Relaxed structures from a DFT study of a 4-layer stack of H-MoTe2 in AbA CaC AcA CaC stacking; sites lettered from the bottom, anions in capitals

They can include metastable forms, forms that only their symmetry keeps from distorting, and reference structures, such as a clean host or a free molecule. Many lattices were held, and may come from another functional.

A free-standing sheet (4 Mo and 8 Te atoms), relaxed in r2SCAN+rVV10:
12
Lattice="3.0624 -1.7681 0 3.0624 1.7681 0 0 0 38" pbc="T T F"
Te 0 0 6.481
Mo 2.042 0 8.28
Te 0 0 10.078
Te 4.083 0 13.648
Mo 0 0 15.448
Te 4.083 0 17.247
Te 0 0 20.773
Mo 4.083 0 22.572
Te 0 0 24.371
Te 4.083 0 27.901
Mo 0 0 29.702
Te 4.083 0 31.499

A free-standing sheet (4 Mo and 8 Te atoms), relaxed in rev-vdW-DF2:
12
Lattice="3.0509 -1.7614 0 3.0509 1.7614 0 0 0 39" pbc="T T F"
Te 0 0 7.089
Mo 2.034 0 8.906
Te 0 0 10.723
Te 4.068 0 14.168
Mo 0 0 15.986
Te 4.068 0 17.805
Te 0 0 21.214
Mo 4.068 0 23.033
Te 0 0 24.852
Te 4.068 0 28.257
Mo 0 0 30.076
Te 4.068 0 31.891

A free-standing sheet (4 Mo and 8 Te atoms), relaxed in optB86b-vdW:
12
Lattice="3.047 -1.7592 0 3.047 1.7592 0 0 0 39" pbc="T T F"
Te 0 0 7.078
Mo 2.031 0 8.895
Te 0 0 10.713
Te 4.063 0 14.165
Mo 0 0 15.984
Te 4.063 0 17.803
Te 0 0 21.217
Mo 4.063 0 23.037
Te 0 0 24.856
Te 4.063 0 28.265
Mo 0 0 30.085
Te 4.063 0 31.901

A free-standing sheet (4 Mo and 8 Te atoms), relaxed in LDA:
12
Lattice="3.0005 -1.7324 0 3.0005 1.7324 0 0 0 39" pbc="T T F"
Te 0 0 7.317
Mo 2 0 9.118
Te 0 0 10.92
Te 4.001 0 14.259
Mo 0 0 16.063
Te 4.001 0 17.867
Te 0 0 21.159
Mo 4.001 0 22.963
Te 0 0 24.767
Te 4.001 0 28.052
Mo 0 0 29.857
Te 4.001 0 31.657
